Relaxed structures from a DFT study of interstitial H in amorphous In-Ga-Zn oxide (In:Ga:Zn = 4:1:1)

They can include metastable forms and reference structures, such as a clean host or a free molecule. Learned potentials proposed many of the starting structures, and made any amorphous part.

A periodic cell (Ga12HIn48O102Zn12, charge +1), relaxed in r2SCAN:
175
Lattice="13.1745 0 0 0 13.1745 0 0 0 13.1745" pbc="T T T"
O 7.08 9.424 0.107
In 7.819 0.299 0.238
In 10.313 3.713 0.268
Zn 3.626 8.68 0.337
In 5.693 11.025 0.332
O 1.236 12.746 0.414
Ga 2.929 0.229 0.477
Ga 11.024 7.117 0.509
O 1.43 3.275 0.64
O 7.667 6.389 0.614
O 12.801 7.1 0.824
O 4.869 7.17 0.81
Ga 6.606 7.87 0.862
Ga 10.763 10.694 0.899
O 6.305 1.776 1.069
O 2.127 9.752 1.226
O 12.66 10.357 1.172
O 4.091 12.222 1.342
In 0.715 5.29 1.376
O 11.228 12.452 1.39
O 9.029 1.602 1.468
O 3.574 1.655 1.469
Zn 13.081 2.469 1.483
O 4.135 4.58 1.474
O 12.012 4.246 1.75
O 7.003 12.237 1.759
O 4.801 9.733 1.881
O 9.25 4.273 2.008
O 10.155 7.242 2.136
In 0.481 8.617 2.107
In 0.065 12.371 2.084
Zn 5.386 0.371 2.172
In 7.574 3.006 2.185
Ga 2.983 3.256 2.166
O 1.779 6.849 2.261
O 9.726 10.192 2.38
Ga 3.258 10.84 2.368
In 10.576 0.847 2.564
In 5.192 5.966 2.575
In 8.432 6.219 2.612
O 6.784 7.683 2.744
O 12.686 1.115 2.807
O 1.488 3.919 3.048
Zn 8.306 11.424 2.953
O 1.834 11.962 3.16
O 6.842 4.866 3.254
Ga 10.325 8.702 3.287
In 10.903 4.3 3.496
O 12.117 8.708 3.578
In 5.562 9.174 3.75
O 4.232 7.371 3.822
O 3.869 3.176 3.946
Ga 2.327 7.089 3.951
O 9.513 12.778 4.018
O 4.898 0.4 4.051
O 7.052 2.293 4.101
O 10.291 2.349 4.192
O 1.552 8.748 4.185
O 3.994 10.812 4.216
O 7.016 10.72 4.337
H 12.895 0.611 4.488
O 9.464 5.513 4.479
Ga 5.241 2.188 4.612
O 9.223 8.355 4.696
In 2.841 12.931 4.722
O 12.511 4.025 4.917
In 2.004 3.738 5.035
In 8.645 1.304 5.159
O 2.575 5.808 5.212
In 7.726 4.651 5.348
Zn 2.5 9.972 5.289
O 12.546 0.357 5.38
Zn 12.725 8.621 5.377
In 5.799 12.071 5.447
In 10.814 12.095 5.577
O 1.916 1.394 5.692
In 4.588 6.557 5.73
O 6.082 8.341 5.708
In 7.982 9.53 5.885
In 11.582 2.406 5.962
Zn 9.723 7.009 6.096
O 5.889 5.095 6.151
Zn 12.212 5.381 6.23
O 11.789 10.374 6.175
O 1.584 11.763 6.249
O 7.244 0.241 6.326
O 5.16 2.374 6.438
O 8.323 2.985 6.499
O 11.669 7.209 6.455
O 4.194 12.908 6.468
O 10.236 0.739 6.607
O 9.223 11.146 6.643
O 0.954 8.66 6.891
O 3.653 9.841 6.87
Ga 0.683 0.408 6.957
O 2.36 3.676 7.101
O 8.496 5.768 7.136
O 6.573 10.751 7.252
In 3.384 1.876 7.399
O 11.224 4.027 7.39
O 3.683 7.212 7.416
O 9.062 8.528 7.485
In 0.249 10.573 7.517
In 6.777 2.034 7.649
O 0.394 5.516 7.642
O 12.778 1.871 7.69
In 5.46 8.978 7.653
In 3.214 11.739 7.82
Zn 6.34 5.414 8.013
In 7.956 12.232 7.973
Ga 2.599 8.64 8.056
In 9.308 4.151 8.236
In 2.555 5.478 8.232
In 10.324 10.079 8.186
O 12.678 12.446 8.168
O 2.061 0.422 8.299
In 12.923 7.413 8.294
In 10.952 0.761 8.585
O 6.487 7.332 8.629
In 13.115 3.738 8.708
O 12.185 9.388 8.849
O 1.96 10.302 8.851
O 7.002 3.708 8.972
O 7.072 0.552 9.14
O 9.541 2.251 9.121
O 4.524 5.284 9.085
O 1.753 7.358 9.188
In 8.567 7.441 9.184
O 9.783 12.057 9.16
O 4.199 1.882 9.387
O 4.304 8.955 9.427
O 4.139 12.142 9.696
O 1.597 4.436 9.843
O 9.397 5.604 9.874
O 9.779 9.191 10.136
Zn 13.103 12.209 10.115
In 5.092 7.111 10.247
In 5.163 3.662 10.266
In 2.536 0.621 10.365
O 12.389 6.975 10.404
O 11.745 0.539 10.519
O 11.98 3.683 10.506
In 5.533 0.255 10.621
In 3.229 10.418 10.59
In 8.217 2.23 10.702
Zn 11.174 5.475 10.801
In 11.864 9.029 10.991
O 1.632 11.926 11.002
O 0.968 1.847 11.064
O 7.728 7.619 11.131
In 1.371 7.1 11.239
In 10.266 12.305 11.284
O 6.219 2.141 11.368
Ga 12.317 2.066 11.389
O 12.064 11.125 11.424
O 5.883 5.474 11.459
O 0.792 9.055 11.632
O 3.516 7.333 11.663
O 9.048 0.695 11.806
In 1.769 3.644 11.76
In 8.043 5.649 11.865
O 3.861 3.634 11.969
In 8.737 9.251 12.024
O 3.777 0.694 12.067
O 6.488 12.38 12.135
O 8.635 3.677 12.165
O 4.1 10.18 12.375
O 1.713 5.602 12.624
O 10.428 5.728 12.622
In 0.853 10.82 12.717
In 4.043 5.597 12.777
O 9.429 11.139 12.788
O 10.676 8.76 12.851
Zn 4.864 2.265 12.997
O 11.745 2.24 13.1

A periodic cell (Ga12HIn48O102Zn12, charge +1), relaxed in HSE06:
175
Lattice="13.1745 0 0 0 13.1745 0 0 0 13.1745" pbc="T T T"
O 7.084 9.412 0.087
In 7.809 0.283 0.242
In 10.34 3.765 0.252
In 5.698 11.012 0.319
Zn 3.637 8.694 0.359
O 1.258 12.723 0.421
Ga 2.945 0.22 0.463
Ga 11.027 7.135 0.516
O 1.419 3.322 0.643
O 7.633 6.359 0.61
O 4.875 7.17 0.803
O 12.793 7.11 0.86
Ga 6.61 7.867 0.858
Ga 10.782 10.71 0.916
O 6.306 1.767 1.064
O 2.131 9.749 1.249
O 12.675 10.367 1.175
O 4.097 12.216 1.335
O 3.562 1.667 1.429
In 0.712 5.307 1.366
O 11.255 12.448 1.43
O 8.997 1.527 1.516
Zn 13.071 2.503 1.501
O 4.113 4.609 1.469
O 7.005 12.21 1.747
O 12.008 4.276 1.763
O 4.822 9.738 1.876
O 9.246 4.233 1.984
Ga 2.978 3.262 2.14
O 10.107 7.262 2.114
In 0.478 8.623 2.121
In 0.089 12.392 2.088
Zn 5.4 0.344 2.17
In 7.583 2.965 2.194
O 1.775 6.851 2.251
O 9.733 10.194 2.379
Ga 3.264 10.842 2.371
In 10.578 0.832 2.582
In 5.209 5.963 2.56
In 8.424 6.181 2.579
O 6.791 7.673 2.736
O 12.682 1.119 2.804
Zn 8.309 11.421 2.965
O 1.499 3.898 3.064
O 6.84 4.842 3.235
O 1.847 11.982 3.167
Ga 10.311 8.697 3.285
In 10.877 4.282 3.493
O 12.104 8.691 3.573
In 5.569 9.167 3.743
O 4.255 7.359 3.813
O 3.901 3.15 3.917
Ga 2.346 7.093 3.926
O 9.527 12.771 4.045
O 4.9 0.374 4.05
O 7.052 2.253 4.091
O 10.283 2.334 4.196
O 1.545 8.728 4.196
O 3.984 10.771 4.2
O 9.434 5.508 4.437
O 7.011 10.715 4.354
H 12.888 0.62 4.496
Ga 5.251 2.156 4.611
O 9.239 8.386 4.725
In 2.846 12.915 4.741
O 12.434 4.039 4.913
In 2.107 3.748 5.01
In 8.649 1.304 5.164
O 2.604 5.818 5.182
In 7.723 4.668 5.347
Zn 2.501 9.959 5.296
O 12.547 0.373 5.388
Zn 12.703 8.632 5.381
In 5.817 12.07 5.453
In 10.815 12.106 5.603
O 1.943 1.372 5.714
In 4.582 6.58 5.736
O 6.07 8.359 5.718
In 7.981 9.535 5.904
In 11.581 2.409 5.962
O 5.891 5.126 6.133
Zn 9.721 7.028 6.111
Zn 12.204 5.374 6.25
O 11.807 10.402 6.171
O 7.261 0.229 6.324
O 1.585 11.757 6.264
O 5.162 2.328 6.437
O 8.302 2.988 6.482
O 11.67 7.208 6.472
O 4.201 12.856 6.455
O 10.245 0.75 6.617
O 9.234 11.141 6.668
O 0.947 8.669 6.914
O 3.649 9.83 6.887
Ga 0.689 0.415 6.964
O 2.429 3.698 7.05
O 8.504 5.758 7.108
O 6.593 10.738 7.269
In 3.382 1.886 7.41
O 11.211 4.009 7.409
O 3.662 7.194 7.423
O 9.048 8.534 7.515
In 0.246 10.579 7.528
In 6.784 2.033 7.646
O 12.776 1.878 7.689
O 0.382 5.507 7.665
In 5.459 8.988 7.662
In 3.203 11.735 7.821
Zn 6.33 5.417 8.003
In 7.957 12.231 7.976
Ga 2.596 8.636 8.067
In 9.294 4.154 8.228
In 2.536 5.458 8.233
In 10.312 10.084 8.207
O 12.692 12.457 8.175
O 2.073 0.428 8.307
In 12.925 7.419 8.293
In 10.945 0.777 8.591
In 13.077 3.737 8.716
O 6.479 7.335 8.651
O 12.17 9.398 8.842
O 6.976 3.711 8.947
O 1.965 10.302 8.863
O 7.049 0.541 9.117
O 9.513 2.256 9.119
O 4.502 5.271 9.081
O 1.749 7.341 9.197
In 8.56 7.455 9.207
O 9.779 12.078 9.162
O 4.187 1.888 9.39
O 4.296 8.952 9.424
O 4.151 12.145 9.682
O 1.615 4.327 9.792
O 9.395 5.612 9.841
O 9.777 9.229 10.147
Zn 13.105 12.225 10.123
In 5.027 7.084 10.206
In 5.157 3.659 10.256
In 2.534 0.633 10.367
O 12.381 6.998 10.385
O 11.732 0.562 10.52
O 11.986 3.691 10.521
In 5.537 0.258 10.614
In 3.256 10.445 10.583
In 8.23 2.232 10.722
Zn 11.161 5.498 10.788
In 11.857 9.047 10.982
O 1.644 11.931 11.005
O 0.975 1.834 11.129
In 1.364 7.136 11.245
O 7.806 7.61 11.159
O 6.226 2.148 11.343
In 10.264 12.311 11.276
Ga 12.322 2.075 11.404
O 5.873 5.492 11.433
O 12.062 11.141 11.415
O 3.505 7.314 11.655
O 0.759 9.06 11.652
O 9.023 0.676 11.806
In 1.773 3.654 11.752
In 8.014 5.645 11.861
O 3.784 0.687 12.049
O 3.862 3.651 11.963
In 8.764 9.257 12.042
O 8.668 3.701 12.139
O 6.469 12.387 12.139
O 4.102 10.173 12.366
O 1.674 5.609 12.583
O 10.45 5.747 12.622
In 0.846 10.823 12.715
In 4.045 5.605 12.77
O 10.694 8.762 12.839
O 9.464 11.141 12.787
Zn 4.863 2.259 12.986
O 11.732 2.271 13.105

A periodic cell (Ga12In48O102Zn12), relaxed in r2SCAN:
174
Lattice="13.1745 0 0 0 13.1745 0 0 0 13.1745" pbc="T T T"
O 7.115 9.438 0.092
In 7.839 0.315 0.226
In 10.309 3.753 0.246
Zn 3.647 8.706 0.335
In 5.722 11.038 0.321
O 1.242 12.786 0.444
Ga 2.94 0.254 0.458
Ga 11.051 7.136 0.484
O 1.455 3.311 0.599
O 7.667 6.38 0.605
O 12.829 7.138 0.803
O 4.892 7.194 0.793
Ga 6.634 7.884 0.844
Ga 10.799 10.745 0.918
O 6.319 1.792 1.053
O 2.155 9.785 1.218
O 12.678 10.385 1.195
O 4.11 12.244 1.319
O 3.589 1.684 1.442
Zn 13.073 2.515 1.352
O 4.189 4.592 1.443
In 0.744 5.331 1.352
O 11.263 12.481 1.432
O 9.041 1.614 1.454
O 12.022 4.313 1.712
O 7.025 12.254 1.75
O 4.832 9.754 1.866
O 9.27 4.278 2.001
Ga 3.013 3.29 2.143
O 10.16 7.279 2.098
In 0.501 8.655 2.107
Zn 5.402 0.388 2.158
In 7.592 3.011 2.181
O 1.819 6.901 2.222
In 0.089 12.502 2.163
O 9.745 10.218 2.378
Ga 3.287 10.866 2.358
In 10.59 0.887 2.582
In 5.226 5.986 2.552
In 8.465 6.225 2.596
O 12.659 1.265 2.701
O 6.812 7.697 2.726
O 1.546 4.029 2.997
Zn 8.342 11.475 2.967
O 6.87 4.883 3.246
O 1.869 11.986 3.153
Ga 10.341 8.72 3.272
In 10.959 4.296 3.487
O 12.132 8.691 3.578
In 5.588 9.187 3.738
O 4.261 7.38 3.805
O 3.868 3.189 3.925
Ga 2.352 7.108 3.924
O 4.897 0.416 4.031
O 9.53 12.809 4.026
O 7.057 2.307 4.095
O 10.301 2.383 4.193
O 1.574 8.764 4.173
O 4.026 10.809 4.199
O 7.036 10.738 4.322
O 9.508 5.516 4.455
Ga 5.239 2.202 4.597
O 9.233 8.359 4.675
In 2.821 12.966 4.722
O 12.619 3.998 4.887
In 1.965 3.763 5
In 8.665 1.327 5.175
O 2.588 5.83 5.192
In 7.752 4.663 5.326
Zn 2.514 9.997 5.278
Zn 12.723 8.617 5.384
In 5.799 12.081 5.42
O 12.567 0.265 5.457
In 10.903 12.143 5.596
O 1.929 1.422 5.687
In 4.604 6.565 5.716
O 6.111 8.352 5.695
In 11.749 2.26 5.833
In 8.016 9.558 5.869
O 5.917 5.115 6.139
Zn 9.745 7.02 6.075
Zn 12.219 5.341 6.211
O 11.783 10.329 6.21
O 1.621 11.711 6.231
O 7.226 0.262 6.305
O 5.131 2.393 6.422
O 11.685 7.178 6.438
O 4.197 12.909 6.446
O 8.291 3.002 6.5
O 10.193 0.769 6.623
O 9.257 11.174 6.609
Ga 0.64 0.348 6.913
O 0.975 8.645 6.888
O 3.68 9.839 6.86
O 2.334 3.698 7.071
O 8.526 5.769 7.106
O 6.605 10.765 7.238
O 11.262 3.953 7.289
In 3.343 1.886 7.37
O 3.705 7.214 7.406
O 9.091 8.544 7.468
In 0.268 10.556 7.517
In 6.744 2.049 7.633
O 0.4 5.526 7.63
In 5.492 8.995 7.639
O 12.806 1.841 7.718
In 3.231 11.738 7.809
In 7.993 12.268 7.933
Zn 6.386 5.423 7.999
Ga 2.623 8.642 8.043
In 9.375 4.142 8.174
In 2.567 5.487 8.209
In 10.36 10.105 8.153
O 12.681 12.393 8.215
O 2.051 0.395 8.266
In 12.937 7.409 8.287
In 10.975 0.795 8.558
In 13.153 3.72 8.645
O 6.52 7.343 8.62
O 1.981 10.299 8.848
O 12.204 9.37 8.852
O 6.995 3.71 8.968
O 7.077 0.568 9.119
O 9.574 2.287 9.134
O 4.539 5.294 9.058
O 9.793 12.076 9.143
O 1.777 7.359 9.182
In 8.605 7.465 9.174
O 4.189 1.892 9.353
O 4.325 8.97 9.411
O 4.144 12.145 9.691
O 1.636 4.401 9.794
O 9.437 5.615 9.82
O 9.798 9.233 10.119
Zn 13.117 12.214 10.125
In 5.161 3.669 10.237
In 5.088 7.118 10.21
In 2.538 0.628 10.333
O 12.011 3.72 10.439
O 12.42 6.996 10.413
O 11.748 0.556 10.502
In 5.542 0.258 10.605
In 3.222 10.42 10.595
In 8.214 2.256 10.673
Zn 11.196 5.493 10.769
In 11.892 9.057 10.983
O 1.647 11.942 11.021
O 0.977 1.855 11.051
O 7.786 7.634 11.126
In 1.389 7.147 11.239
O 6.216 2.149 11.347
Ga 12.321 2.104 11.321
In 10.271 12.328 11.258
O 5.895 5.502 11.431
O 12.073 11.15 11.44
O 3.535 7.358 11.647
O 0.834 9.109 11.624
In 1.787 3.663 11.723
O 9.042 0.713 11.777
In 8.053 5.669 11.843
O 3.878 3.657 11.948
O 3.781 0.713 12.042
In 8.778 9.281 12.015
O 8.629 3.7 12.144
O 6.505 12.395 12.123
O 4.145 10.183 12.355
O 1.733 5.626 12.592
O 10.438 5.756 12.591
In 4.067 5.62 12.755
O 10.707 8.772 12.822
In 0.847 10.866 12.751
O 9.466 11.172 12.795
Zn 4.878 2.283 12.978
O 11.732 2.306 13.018

A periodic cell (Ga12HIn48O102Zn12, net moment 1 μB), relaxed in r2SCAN:
175
Lattice="13.1745 0 0 0 13.1745 0 0 0 13.1745" pbc="T T T"
O 6.992 9.442 0.098
In 7.74 0.284 0.177
In 10.268 3.749 0.23
Zn 3.596 8.657 0.308
In 5.619 11.033 0.315
O 1.172 12.691 0.435
Ga 2.868 0.171 0.465
Ga 10.924 7.139 0.473
O 7.78 6.56 0.554
O 12.728 7.208 0.721
O 1.356 3.409 0.785
O 4.853 7.114 0.831
Ga 10.692 10.656 0.842
Ga 6.555 7.891 0.892
O 6.213 1.762 1.094
In 0.519 5.392 1.209
O 12.601 10.324 1.155
O 2.075 9.687 1.256
O 3.472 1.632 1.424
O 8.926 1.569 1.396
Zn 12.964 2.484 1.358
O 4.034 12.201 1.369
O 11.195 12.41 1.384
O 3.79 4.677 1.549
O 6.958 12.225 1.733
O 11.961 4.256 1.769
O 4.749 9.708 1.851
O 9.202 4.274 1.977
In 0.411 8.611 2.144
In 0 12.3 2.112
Zn 5.348 0.325 2.183
In 7.537 2.99 2.156
Ga 2.847 3.171 2.185
O 10.173 7.203 2.16
O 9.654 10.164 2.331
O 1.533 6.716 2.393
Ga 3.202 10.802 2.377
In 10.457 0.79 2.492
In 5.069 5.905 2.603
In 8.383 6.237 2.589
O 12.636 1.126 2.698
O 6.759 7.699 2.754
Zn 8.281 11.444 2.964
O 6.772 4.868 3.132
O 1.776 11.95 3.157
Ga 10.281 8.704 3.272
O 1.432 3.184 3.443
In 10.783 4.268 3.536
O 12.068 8.773 3.598
In 5.536 9.206 3.723
O 4.094 3.264 3.845
O 4.193 7.417 3.789
O 10.377 2.255 4.038
Ga 2.3 7.093 3.968
O 9.52 12.749 4.032
O 4.875 0.409 4.06
O 7.162 2.406 4.164
O 1.534 8.738 4.163
O 3.949 10.807 4.205
O 6.975 10.73 4.311
O 9.331 5.504 4.443
In 13.009 2.057 4.556
Ga 5.346 2.158 4.596
O 9.188 8.315 4.674
In 2.732 12.869 4.774
O 12.444 4.068 4.863
In 2.474 3.764 5.134
In 8.835 1.371 5.224
O 2.697 5.811 5.179
In 7.661 4.59 5.327
Zn 2.455 9.943 5.303
Zn 12.631 8.563 5.408
In 5.79 12.096 5.47
O 12.516 0.274 5.565
In 10.854 12.111 5.631
O 1.75 1.389 5.683
In 4.66 6.687 5.734
O 6.047 8.394 5.706
In 7.958 9.517 5.85
O 5.842 5.101 6.12
Zn 9.705 6.979 6.095
O 7.209 0.319 6.215
H 10.656 4.21 6.225
O 11.772 10.32 6.207
O 1.63 11.586 6.212
O 5.161 2.364 6.415
Zn 12.08 5.114 6.444
O 11.662 7.084 6.404
O 4.12 12.936 6.478
O 8.378 3.013 6.557
O 9.229 11.036 6.559
O 9.885 0.436 6.856
O 0.917 8.603 6.881
O 3.658 9.796 6.883
Ga 0.481 0.531 7.103
O 8.433 5.762 7.13
O 2.642 3.631 7.153
O 6.569 10.831 7.209
O 3.661 7.187 7.416
In 3.446 1.754 7.452
O 0.546 5.419 7.516
O 9.028 8.485 7.461
In 0.214 10.538 7.524
In 6.796 2.047 7.616
In 5.476 9.07 7.703
In 3.148 11.692 7.803
In 8.138 12.362 7.809
O 12.71 2.02 7.86
Zn 6.286 5.402 8.005
Ga 2.542 8.584 8.003
In 12.87 7.268 8.242
In 10.292 10.027 8.163
O 12.661 12.426 8.221
O 1.998 0.412 8.292
In 9.302 4.24 8.271
In 2.622 5.453 8.252
O 11.308 4.874 8.357
In 10.983 0.94 8.52
O 6.434 7.339 8.551
O 12.143 9.307 8.83
O 1.935 10.233 8.846
In 13.116 3.816 8.868
O 6.957 3.686 8.989
O 7.115 0.572 9.089
O 9.63 2.406 9.213
O 4.564 5.315 9.156
O 1.725 7.308 9.162
In 8.475 7.456 9.17
O 9.76 11.924 9.163
O 4.19 1.821 9.44
O 4.367 8.971 9.495
O 4.083 12.128 9.665
O 1.7 4.364 9.851
O 9.177 5.649 10.003
O 9.71 9.08 10.144
Zn 13.022 12.184 10.138
In 5.124 3.655 10.304
In 5.21 7.177 10.346
In 2.491 0.579 10.385
O 12.381 6.955 10.39
In 5.531 0.237 10.537
O 11.681 0.544 10.501
In 3.189 10.392 10.575
In 8.175 2.264 10.68
Zn 11.109 5.453 10.658
O 12.197 3.739 10.835
In 11.811 8.991 10.959
O 1.572 11.897 10.989
O 7.444 7.689 11.069
In 1.35 7.129 11.195
In 10.183 12.286 11.211
O 0.967 1.755 11.278
O 6.178 2.11 11.376
O 11.989 11.092 11.429
Ga 12.285 1.994 11.456
O 5.832 5.43 11.55
O 0.758 9.064 11.591
O 8.969 0.681 11.741
O 3.501 7.351 11.701
In 1.685 3.633 11.795
In 7.977 5.672 11.856
O 3.791 3.602 12.011
In 8.619 9.255 11.989
O 3.749 0.618 12.071
O 6.421 12.354 12.089
O 8.555 3.679 12.194
O 3.977 10.223 12.404
O 1.634 5.615 12.564
O 10.426 5.731 12.572
In 0.798 10.789 12.711
In 3.967 5.577 12.788
O 10.567 8.783 12.836
O 9.35 11.149 12.75
Zn 4.796 2.187 12.978
O 11.606 2.148 13.146

A periodic cell (Ga12HIn48O102Zn12, net moment 1 μB), relaxed in HSE06:
175
Lattice="13.1745 0 0 0 13.1745 0 0 0 13.1745" pbc="T T T"
O 6.998 9.418 0.064
In 7.732 0.298 0.192
In 10.199 3.724 0.25
Zn 3.605 8.675 0.339
In 5.639 11.022 0.312
O 1.182 12.699 0.441
Ga 2.878 0.176 0.467
Ga 10.914 7.146 0.497
O 7.712 6.488 0.582
O 12.71 7.205 0.747
O 1.364 3.428 0.792
O 4.854 7.127 0.851
Ga 6.564 7.886 0.899
Ga 10.702 10.703 0.876
O 6.235 1.754 1.102
In 0.506 5.398 1.214
O 12.599 10.355 1.162
O 8.966 1.604 1.35
Zn 12.931 2.517 1.313
O 2.077 9.688 1.279
O 3.48 1.647 1.409
O 4.039 12.199 1.356
O 11.209 12.445 1.419
O 3.814 4.696 1.558
O 6.975 12.22 1.726
O 11.942 4.273 1.772
O 4.772 9.727 1.857
O 9.166 4.274 1.978
O 10.111 7.238 2.146
In 0.4 8.623 2.138
In 0.014 12.35 2.121
Zn 5.364 0.302 2.19
In 7.547 2.959 2.202
Ga 2.859 3.186 2.17
O 9.661 10.181 2.339
O 1.52 6.727 2.386
Ga 3.202 10.811 2.376
In 10.428 0.789 2.532
In 5.102 5.911 2.615
In 8.374 6.22 2.601
O 12.615 1.181 2.681
O 6.76 7.701 2.762
Zn 8.273 11.442 2.989
O 6.782 4.864 3.199
O 1.782 11.982 3.155
Ga 10.267 8.713 3.274
O 1.489 3.212 3.468
In 10.755 4.222 3.526
O 12.055 8.743 3.578
In 5.535 9.207 3.73
O 4.133 3.264 3.83
O 4.192 7.407 3.796
O 10.224 2.264 4.007
Ga 2.297 7.102 3.951
O 9.505 12.738 4.047
O 4.858 0.373 4.066
O 7.123 2.305 4.135
O 1.497 8.722 4.204
O 3.921 10.767 4.198
O 6.96 10.729 4.338
In 13.13 2.051 4.524
O 9.359 5.498 4.457
Ga 5.332 2.119 4.598
O 9.194 8.342 4.694
In 2.756 12.848 4.781
O 12.351 3.964 4.864
In 2.578 3.793 5.123
In 8.783 1.363 5.234
O 2.655 5.839 5.195
In 7.654 4.655 5.35
Zn 2.46 9.927 5.331
Zn 12.657 8.63 5.39
O 12.53 0.276 5.518
In 5.795 12.091 5.501
In 10.86 12.128 5.626
O 1.78 1.363 5.682
O 6.035 8.414 5.728
In 4.631 6.73 5.752
In 7.967 9.531 5.87
O 5.822 5.152 6.123
Zn 9.72 6.995 6.093
O 7.188 0.319 6.246
Zn 12.339 5.307 6.175
O 11.797 10.348 6.197
O 1.636 11.594 6.23
O 5.107 2.365 6.412
O 11.694 7.12 6.424
O 8.297 3.027 6.532
O 4.128 12.916 6.485
O 9.24 11.049 6.583
O 9.889 0.451 6.834
O 0.947 8.631 6.925
O 3.673 9.801 6.916
H 11.257 3.365 7.05
Ga 0.481 0.485 7.069
O 2.549 3.651 7.149
O 8.442 5.78 7.125
O 6.595 10.831 7.237
O 3.626 7.167 7.439
In 3.398 1.777 7.457
O 11.183 4.201 7.527
O 9.045 8.498 7.474
In 0.225 10.551 7.53
In 6.742 2.049 7.614
O 0.447 5.466 7.648
In 5.5 9.096 7.726
O 12.702 1.953 7.835
In 3.149 11.704 7.813
In 8.136 12.378 7.821
Zn 6.242 5.436 8.004
Ga 2.59 8.61 8.072
In 10.287 10.057 8.179
O 12.661 12.415 8.213
O 1.992 0.415 8.293
In 9.168 4.202 8.278
In 2.594 5.462 8.288
In 12.914 7.382 8.271
In 10.954 0.901 8.526
O 6.437 7.365 8.602
In 13.17 3.744 8.768
O 12.14 9.353 8.842
O 1.946 10.262 8.875
O 6.929 3.715 8.957
O 7.079 0.58 9.083
O 9.554 2.36 9.171
O 4.532 5.313 9.168
O 1.735 7.325 9.21
In 8.506 7.461 9.17
O 9.769 11.974 9.166
O 4.166 1.85 9.433
O 4.325 8.962 9.484
O 4.089 12.145 9.668
O 1.696 4.305 9.834
O 9.327 5.649 9.893
O 9.715 9.14 10.135
Zn 13.024 12.204 10.134
In 5.126 3.662 10.304
In 5.14 7.151 10.318
In 2.474 0.609 10.38
O 12.355 6.974 10.363
In 5.52 0.248 10.542
O 11.672 0.564 10.49
O 12.032 3.741 10.537
In 3.21 10.442 10.59
In 8.171 2.221 10.683
Zn 11.127 5.496 10.794
In 11.793 9.015 10.967
O 1.576 11.926 11.002
O 7.582 7.637 11.086
O 0.94 1.832 11.218
In 1.342 7.163 11.233
In 10.191 12.295 11.219
Ga 12.26 2.08 11.343
O 6.175 2.122 11.357
O 11.995 11.116 11.428
O 5.833 5.466 11.524
O 0.706 9.067 11.634
O 3.489 7.328 11.716
O 8.953 0.659 11.752
In 1.749 3.641 11.805
In 7.979 5.678 11.856
O 3.825 3.634 12.026
In 8.655 9.255 11.997
O 3.722 0.649 12.059
O 8.574 3.708 12.107
O 6.394 12.388 12.112
O 4.016 10.201 12.391
O 1.582 5.609 12.544
O 10.401 5.722 12.621
In 0.757 10.82 12.703
In 3.997 5.596 12.81
O 10.577 8.756 12.81
O 9.391 11.141 12.751
Zn 4.811 2.184 12.986
O 11.637 2.284 13.031
